Relaxed crystal structures

Mo2Te3Se (P-6m2), relaxed in r2SCAN+rVV10:
{"group": "P-6m2", "cell": {"a": 3.479, "c": 27.843}, "sites": [["Mo", "1c", "1/3", "2/3", 0], ["Se", "2i", "2/3", "1/3", 0.0576], ["Te", "2h", "1/3", "2/3", 0.1776], ["Mo", "2i", "2/3", "1/3", 0.2429], ["Te", "2h", "1/3", "2/3", 0.3082], ["Te", "2i", "2/3", "1/3", 0.4347], ["Mo", "1d", "1/3", "2/3", 0.5]]}

W2Te3Se (P-6m2), relaxed in r2SCAN+rVV10:
{"group": "P-6m2", "cell": {"a": 3.473, "c": 27.937}, "sites": [["W", "1c", "1/3", "2/3", 0], ["Se", "2i", "2/3", "1/3", 0.0576], ["Te", "2h", "1/3", "2/3", 0.1779], ["W", "2i", "2/3", "1/3", 0.2433], ["Te", "2h", "1/3", "2/3", 0.3086], ["Te", "2i", "2/3", "1/3", 0.4347], ["W", "1d", "1/3", "2/3", 0.5]]}

Mo2Te3Se (P21/m), relaxed in r2SCAN+rVV10:
{"group": "P2_1/m", "cell": {"a": 6.025, "b": 3.48, "c": 14.041, "beta": 90.79}, "sites": [["Mo", "2e", 0.0811, 0.75, 0.2438], ["Mo", "2e", 0.5686, 0.25, 0.2445], ["Se", "2e", 0.4058, 0.75, 0.1307], ["Te", "2e", 0.4129, 0.75, 0.3763], ["Te", "2e", 0.9022, 0.25, 0.1154], ["Te", "2e", 0.9118, 0.25, 0.3718]]}

Mo2Te3Se (R3m), relaxed in r2SCAN+rVV10:
{"group": "R3m", "cell": {"a": 3.483, "c": 83.698}, "sites": [["Mo", "3a", 0, 0, 0], ["Se", "3a", 0, 0, 0.6858], ["Se", "3a", 0, 0, 0.6475], ["Mo", "3a", 0, 0, 0.747], ["Te", "3a", 0, 0, 0.392], ["Te", "3a", 0, 0, 0.4353], ["Mo", "3a", 0, 0, 0.4997], ["Te", "3a", 0, 0, 0.1447], ["Te", "3a", 0, 0, 0.1881], ["Mo", "3a", 0, 0, 0.2524], ["Te", "3a", 0, 0, 0.8974], ["Te", "3a", 0, 0, 0.9408]]}

Mo2Te3S (P-6m2), relaxed in r2SCAN+rVV10:
{"group": "P-6m2", "cell": {"a": 3.441, "c": 27.52}, "sites": [["Mo", "1c", "1/3", "2/3", 0], ["S", "2i", "2/3", "1/3", 0.0537], ["Te", "2h", "1/3", "2/3", 0.1719], ["Mo", "2i", "2/3", "1/3", 0.2385], ["Te", "2h", "1/3", "2/3", 0.3051], ["Te", "2i", "2/3", "1/3", 0.4334], ["Mo", "1d", "1/3", "2/3", 0.5]]}

Mo2Te3Se (Pm), relaxed in r2SCAN+rVV10:
{"group": "Pm", "cell": {"a": 6.31, "b": 3.408, "c": 7.03, "beta": 90.85}, "sites": [["Mo", "1a", 0, 0, 0], ["Mo", "1b", 0.3602, 0.5, 0.0253], ["Te", "1a", 0.2647, 0, 0.3052], ["Te", "1a", 0.607, 0, 0.7964], ["Te", "1b", 0.7516, 0.5, 0.2257], ["Se", "1b", 0.0926, 0.5, 0.7542]]}
